Relaxed structures from a DFT study of interstitial Cl in amorphous In-Ga-Zn oxide (In:Ga:Zn = 5:1:3)

They can include metastable forms and reference structures, such as a clean host or a free molecule. Learned potentials proposed many of the starting structures, and made any amorphous part.

A periodic cell (ClGa8In40O96Zn24, charge -1), relaxed in r2SCAN:
169
Lattice="12.8931 0 0 0 12.8931 0 0 0 12.8931" pbc="T T T"
O 7.241 10.891 0.099
O 7.641 3.093 0.152
O 4.16 10.039 0.156
O 5.829 7.901 0.349
Zn 9.269 1.933 0.351
O 12.025 8.302 0.363
In 1.451 4.728 0.716
Cl 11.668 12.825 0.804
O 4.277 2.631 0.945
O 8.906 8.429 0.939
In 6.242 1.645 0.972
O 3.33 5.822 0.959
O 12.525 2.961 1.079
In 3.814 7.868 1.168
Zn 0.558 7.717 1.404
O 8.28 0.665 1.462
O 9.601 5.609 1.551
In 10.864 9.744 1.551
Zn 0.942 11.821 1.551
O 6.197 5.451 1.687
O 12.728 5.798 1.704
Zn 7.098 8.809 1.697
Zn 4.491 11.235 1.661
In 7.974 4.255 1.921
O 5.493 12.838 1.888
Zn 2.881 1.873 2.077
O 9.689 2.892 2.089
In 7.543 11.678 2.076
In 4.416 4.393 2.199
In 11.209 4.367 2.298
Ga 9.381 7.23 2.291
O 1.326 0.751 2.431
O 2.329 3.74 2.391
Ga 12.626 1.74 2.513
O 2.043 8.053 2.497
O 6.018 10.206 2.528
O 2.696 11.199 2.516
O 12.606 10.633 2.563
O 6.451 2.881 2.843
O 9.347 10.676 2.751
O 4.689 7.88 3.106
O 10.758 8.084 3.175
O 11.316 0.71 3.267
O 7.902 7.791 3.29
In 9.239 1.163 3.408
In 6.231 6.535 3.627
In 1.475 9.811 3.641
O 3.803 1.454 3.769
O 12.462 3.152 3.753
Zn 1.255 4.157 3.879
Zn 5.546 0.463 3.959
O 7.77 5.091 3.951
O 7.407 12.845 3.964
In 2.672 12.57 4.147
O 4.467 5.323 4.169
O 10.721 5.398 4.207
In 2.923 7.042 4.249
Zn 9.369 9.314 4.277
In 5.169 9.667 4.392
In 11.646 11.9 4.407
In 12.158 6.856 4.477
O 1.16 5.874 4.658
O 0.41 8.514 4.775
In 7.047 3.258 4.864
O 3.157 9.143 4.931
O 0.954 11.513 4.928
O 4.553 11.677 4.883
O 9.071 2.591 4.992
Zn 8.876 6.079 5.16
O 7.248 9.942 5.164
O 9.734 12.812 5.205
O 10.788 10.219 5.304
Zn 10.381 3.974 5.473
O 1.734 3.266 5.589
O 5.948 7.57 5.63
In 3.641 2.348 5.713
Zn 0.05 2.38 5.65
In 7.983 11.809 5.719
O 5.748 1.829 5.781
O 12.246 0.613 5.93
O 8.929 7.821 6.032
O 2.798 0.466 6.141
O 6.702 4.594 6.434
O 3.123 6.701 6.392
Ga 7.288 8.593 6.429
In 12.315 9.32 6.373
In 5.033 5.846 6.508
Zn 2.008 5.02 6.587
In 10.26 1.266 6.694
O 11.749 7.261 6.653
O 11.5 3.081 6.804
O 9.482 5.128 6.817
Zn 2.898 8.632 6.816
In 0.933 12.556 6.91
O 3.868 3.997 6.975
In 4.181 11.883 7.074
O 6.371 12.112 7.115
O 4.273 9.767 7.638
O 12.453 11.017 7.602
O 8.964 11.529 7.599
O 8.514 1.98 7.723
O 1.144 8.695 7.675
In 6.444 1.305 7.772
In 9.904 7.103 7.827
In 7.979 4.282 8.057
Zn 11.867 4.279 8.22
O 0.86 5.134 8.187
O 7.198 9.135 8.163
O 2.281 11.632 8.208
O 1.099 1.344 8.272
O 4.535 0.64 8.489
In 0.035 7.055 8.468
O 5.187 5.752 8.631
In 10.622 10.933 8.633
Ga 4.619 3.993 8.673
O 10.939 0.782 8.751
O 10.738 8.824 8.893
In 7.313 11.187 8.857
O 6.229 3.155 8.978
O 8.319 6.296 9.031
Zn 2.825 1.263 9.087
O 11.191 5.847 9.088
In 1.04 10.225 9.148
Ga 12.541 1.516 9.295
Ga 4.397 9.663 9.439
O 7.173 0.333 9.618
Zn 7.16 7.772 9.57
O 3.243 3.274 9.666
In 9.057 1.262 9.76
O 12.5 3.281 9.904
O 8.725 3.516 9.996
In 1.484 4.447 10.185
O 2.6 6.292 10.225
O 5.548 10.991 10.183
Zn 4.506 6.363 10.325
O 0.346 8.203 10.253
O 5.217 8.206 10.301
O 12.226 10.819 10.281
O 9.44 11.78 10.298
Zn 5.276 0.249 10.428
O 2.772 9.848 10.357
In 9.681 5.337 10.644
O 3.272 0.772 11.002
O 12.815 0.832 11.042
O 7.83 8.985 11.016
In 6.9 3.634 11.133
In 11.405 8.904 11.118
Ga 1.524 7.26 11.32
In 11.2 12.27 11.426
O 5.095 4.744 11.481
O 10.343 7.154 11.497
Zn 1.633 0.119 11.554
O 10.171 1.43 11.604
O 5.75 1.786 11.654
In 3.84 2.789 11.745
O 7.757 5.761 11.738
Zn 8.703 10.625 11.803
O 0.551 5.8 11.904
In 5.965 9.601 11.916
In 11.956 2.744 11.956
O 1.803 3.361 12.028
O 10.847 4.459 12.174
Zn 8.548 7.535 12.176
Ga 2.553 10.067 12.169
O 10.526 10.407 12.41
O 1.463 11.445 12.6
Zn 6.071 6.016 12.72
O 2.111 8.318 12.69
Zn 11.61 6.224 12.761

A periodic cell (ClGa8In40O96Zn24, charge -1), relaxed in HSE06:
169
Lattice="12.8931 0 0 0 12.8931 0 0 0 12.8931" pbc="T T T"
O 4.16 10.039 0.148
O 7.245 10.883 0.094
O 7.643 3.095 0.174
Zn 9.26 1.914 0.366
O 5.816 7.892 0.361
O 12.027 8.301 0.361
In 1.405 4.72 0.687
Cl 11.628 12.807 0.805
O 3.259 5.882 0.926
O 8.901 8.407 0.941
In 6.262 1.655 1.004
O 4.317 2.678 0.986
O 12.496 2.951 1.036
In 3.804 7.903 1.17
Zn 0.56 7.703 1.404
O 8.298 0.633 1.467
In 10.872 9.738 1.541
O 9.579 5.577 1.589
Zn 4.494 11.251 1.648
Zn 0.948 11.829 1.56
O 6.179 5.384 1.711
O 12.705 5.784 1.673
Zn 7.095 8.793 1.716
O 5.497 12.851 1.887
In 7.98 4.21 1.975
Zn 2.89 1.899 2.097
O 9.715 2.876 2.097
In 4.31 4.495 2.134
In 7.551 11.664 2.069
In 11.205 4.365 2.308
Ga 9.374 7.215 2.284
O 1.317 0.77 2.401
O 2.289 3.759 2.355
Ga 12.605 1.734 2.478
O 2.041 8.077 2.501
O 6.016 10.214 2.517
O 12.614 10.622 2.541
O 2.703 11.209 2.537
O 9.334 10.626 2.73
O 6.659 2.731 2.906
O 4.694 7.888 3.102
O 10.756 8.063 3.168
O 11.301 0.705 3.261
O 7.888 7.745 3.282
In 9.214 1.167 3.416
In 6.207 6.512 3.627
In 1.463 9.825 3.641
O 12.473 3.149 3.717
O 3.798 1.456 3.779
Zn 1.252 4.175 3.875
Zn 5.575 0.481 3.957
O 7.738 5.077 3.984
O 7.427 12.796 3.965
O 4.417 5.334 4.114
O 10.736 5.41 4.213
In 2.924 7.06 4.247
In 2.683 12.574 4.156
Zn 9.436 9.301 4.266
In 5.151 9.699 4.367
In 11.652 11.939 4.434
In 12.159 6.869 4.495
O 1.156 5.903 4.632
O 0.394 8.536 4.771
In 7.078 3.238 4.91
O 3.159 9.144 4.926
O 0.951 11.539 4.911
O 4.538 11.686 4.893
O 9.1 2.585 5.014
Zn 8.863 6.113 5.137
O 7.173 9.945 5.182
O 9.728 12.821 5.24
O 10.821 10.243 5.288
Zn 10.368 4.008 5.493
Zn 0.039 2.404 5.619
O 1.739 3.282 5.579
O 5.979 7.494 5.634
In 3.639 2.347 5.712
In 7.989 11.786 5.724
O 5.743 1.824 5.791
O 12.254 0.632 5.937
O 8.937 7.857 6.019
O 2.793 0.478 6.143
O 3.137 6.698 6.378
Ga 7.272 8.582 6.411
In 12.318 9.332 6.376
O 6.666 4.542 6.471
In 5.034 5.837 6.531
Zn 2.019 5.023 6.596
O 11.743 7.28 6.65
In 10.261 1.306 6.687
O 11.508 3.109 6.796
O 9.432 5.152 6.802
Zn 2.898 8.635 6.818
In 0.929 12.562 6.906
O 3.867 3.987 6.976
In 4.172 11.882 7.072
O 6.369 12.123 7.103
O 12.432 11.021 7.605
O 8.94 11.438 7.605
O 8.505 1.973 7.729
O 1.13 8.688 7.675
O 4.269 9.77 7.654
In 6.442 1.298 7.779
In 9.895 7.102 7.809
In 7.967 4.285 8.069
O 7.16 9.117 8.145
O 2.267 11.583 8.142
Zn 11.909 4.272 8.241
O 0.874 5.163 8.207
O 1.11 1.297 8.313
O 4.539 0.617 8.498
In 0.006 7.065 8.472
O 5.183 5.737 8.638
In 10.609 10.9 8.64
O 10.933 0.836 8.736
Ga 4.633 3.978 8.668
In 7.265 11.168 8.82
O 10.747 8.807 8.887
O 6.226 3.134 8.992
O 8.321 6.305 9.02
Zn 2.849 1.293 9.109
O 11.175 5.843 9.058
In 1.037 10.222 9.13
Ga 12.545 1.509 9.307
Ga 4.392 9.662 9.452
O 7.188 0.308 9.608
Zn 7.155 7.782 9.565
O 3.259 3.282 9.673
In 9.06 1.248 9.75
O 12.539 3.274 9.918
O 8.709 3.528 9.991
In 1.512 4.453 10.198
O 0.35 8.187 10.249
O 5.555 10.977 10.188
O 2.615 6.285 10.254
Zn 4.518 6.35 10.338
O 5.207 8.209 10.318
O 12.244 10.8 10.283
O 9.491 11.796 10.296
Zn 5.293 0.256 10.439
O 2.762 9.879 10.351
In 9.666 5.358 10.62
O 3.28 0.801 11.025
O 7.824 8.992 11.01
O 12.798 0.832 11.055
In 11.428 8.9 11.125
In 6.916 3.628 11.155
Ga 1.531 7.261 11.323
In 11.222 12.251 11.429
O 5.124 4.737 11.503
O 10.354 7.163 11.473
Zn 1.635 0.16 11.579
O 10.151 1.436 11.596
O 5.764 1.789 11.679
O 7.766 5.776 11.724
In 3.876 2.804 11.765
Zn 8.708 10.632 11.789
In 11.885 2.745 11.934
O 0.551 5.801 11.886
In 5.973 9.589 11.925
O 1.867 3.389 12.031
O 10.83 4.478 12.126
Zn 8.568 7.55 12.159
Ga 2.551 10.083 12.162
O 10.531 10.39 12.401
O 1.493 11.474 12.61
Zn 11.611 6.22 12.733
O 2.106 8.34 12.68
Zn 6.12 6.006 12.754

A periodic cell (Ga8In40O96Zn24), relaxed in r2SCAN:
168
Lattice="12.8931 0 0 0 12.8931 0 0 0 12.8931" pbc="T T T"
O 7.637 3.099 0.168
O 4.153 10.059 0.158
O 7.258 10.837 0.17
Zn 9.255 1.958 0.395
O 5.836 7.915 0.358
O 12.017 8.344 0.374
In 1.495 4.764 0.712
O 4.266 2.625 0.949
In 6.232 1.643 0.983
O 3.359 5.821 0.976
O 8.96 8.454 0.951
O 12.443 2.897 1.066
In 3.822 7.872 1.181
Zn 0.55 7.715 1.399
O 8.261 0.66 1.46
O 9.605 5.611 1.564
In 10.849 9.729 1.629
Zn 1.005 11.783 1.574
O 6.192 5.461 1.691
O 12.721 5.777 1.672
Zn 7.121 8.845 1.684
Zn 4.514 11.223 1.68
In 7.961 4.273 1.928
O 5.496 12.837 1.919
Zn 2.85 1.866 2.062
O 9.666 2.904 2.12
In 7.537 11.682 2.125
In 4.431 4.368 2.227
O 1.284 0.725 2.276
In 11.206 4.355 2.312
Ga 9.378 7.227 2.308
O 2.309 3.735 2.393
Ga 12.58 1.67 2.459
O 2.03 8.046 2.501
O 12.596 10.682 2.52
O 2.714 11.18 2.536
O 6.015 10.201 2.568
O 11.257 0.455 2.792
O 6.404 2.903 2.848
O 9.336 10.676 2.809
O 4.673 7.874 3.122
O 10.755 8.066 3.207
O 7.89 7.804 3.273
In 9.258 1.154 3.381
In 6.231 6.545 3.623
O 12.431 3.026 3.743
In 1.487 9.793 3.659
O 3.761 1.435 3.763
Zn 1.207 4.116 3.876
Zn 5.548 0.475 3.98
O 7.771 5.096 3.956
O 7.414 12.865 3.99
O 4.478 5.319 4.186
O 10.753 5.348 4.229
In 2.711 12.531 4.181
In 2.916 7.024 4.254
Zn 9.341 9.3 4.323
In 11.631 11.882 4.303
In 5.18 9.643 4.426
In 12.149 6.845 4.511
O 1.146 5.85 4.64
O 0.381 8.524 4.773
In 7.049 3.254 4.864
O 3.153 9.134 4.948
O 0.952 11.515 4.893
O 4.574 11.664 4.914
O 9.067 2.57 4.986
O 9.793 12.832 5.123
Zn 8.868 6.04 5.196
O 7.294 9.945 5.186
O 10.79 10.232 5.302
Zn 10.376 3.933 5.501
O 1.72 3.266 5.599
O 5.947 7.597 5.642
In 3.631 2.346 5.71
Zn 0.053 2.366 5.672
In 8.031 11.819 5.715
O 5.74 1.825 5.776
O 12.243 0.591 5.854
O 8.929 7.795 6.041
O 2.797 0.465 6.16
O 6.724 4.599 6.436
O 3.118 6.692 6.394
In 12.303 9.332 6.387
In 5.037 5.841 6.5
Ga 7.301 8.595 6.45
Zn 2.01 5.015 6.594
In 10.271 1.204 6.721
O 11.747 7.266 6.67
O 11.5 3.033 6.834
O 9.505 5.109 6.843
Zn 2.905 8.628 6.836
In 0.925 12.532 6.89
O 3.872 3.987 6.975
In 4.199 11.867 7.092
O 6.405 12.111 7.121
O 4.314 9.742 7.649
O 12.453 11.022 7.637
O 9.027 11.67 7.609
O 8.54 1.969 7.737
O 1.139 8.687 7.678
In 6.461 1.299 7.773
In 9.913 7.105 7.843
In 7.993 4.261 8.066
Zn 11.868 4.255 8.236
O 0.859 5.122 8.2
O 7.292 9.165 8.182
O 2.288 11.567 8.15
O 1.092 1.244 8.346
O 4.555 0.621 8.506
In 0.038 7.051 8.481
O 5.192 5.746 8.623
Ga 4.632 3.988 8.669
In 10.625 10.941 8.678
O 10.955 0.758 8.824
O 10.743 8.836 8.912
In 7.353 11.212 8.863
O 6.245 3.15 8.977
O 8.327 6.294 9.045
Zn 2.85 1.261 9.092
O 11.201 5.833 9.101
In 1.038 10.217 9.156
Ga 12.558 1.458 9.384
Ga 4.409 9.676 9.454
O 7.195 0.341 9.639
Zn 7.2 7.802 9.594
O 3.254 3.263 9.665
In 9.074 1.254 9.795
O 12.527 3.239 9.924
O 8.747 3.484 10.034
In 1.508 4.452 10.186
O 2.621 6.298 10.228
O 5.572 10.999 10.195
Zn 4.53 6.374 10.312
O 0.357 8.219 10.262
O 5.247 8.217 10.303
O 12.216 10.826 10.337
Zn 5.296 0.244 10.442
O 2.779 9.877 10.371
O 9.448 11.759 10.354
In 9.669 5.368 10.642
O 3.285 0.776 11.017
In 6.906 3.63 11.144
O 7.865 9.006 11.052
O 12.808 0.802 11.201
In 11.439 8.942 11.171
Ga 1.54 7.267 11.314
O 5.107 4.745 11.478
O 10.362 7.194 11.502
In 11.207 12.298 11.517
Zn 1.682 0.123 11.615
O 10.231 1.361 11.733
O 5.757 1.785 11.665
In 3.85 2.8 11.751
O 7.765 5.778 11.753
O 0.558 5.81 11.896
In 5.973 9.609 11.922
Zn 8.733 10.636 11.873
In 11.958 2.807 11.954
O 1.807 3.374 12.037
O 10.82 4.487 12.166
Zn 8.561 7.538 12.203
Ga 2.54 10.069 12.184
O 10.59 10.616 12.582
O 1.394 11.427 12.606
Zn 6.064 6.024 12.725
O 2.112 8.316 12.7
Zn 11.614 6.23 12.757
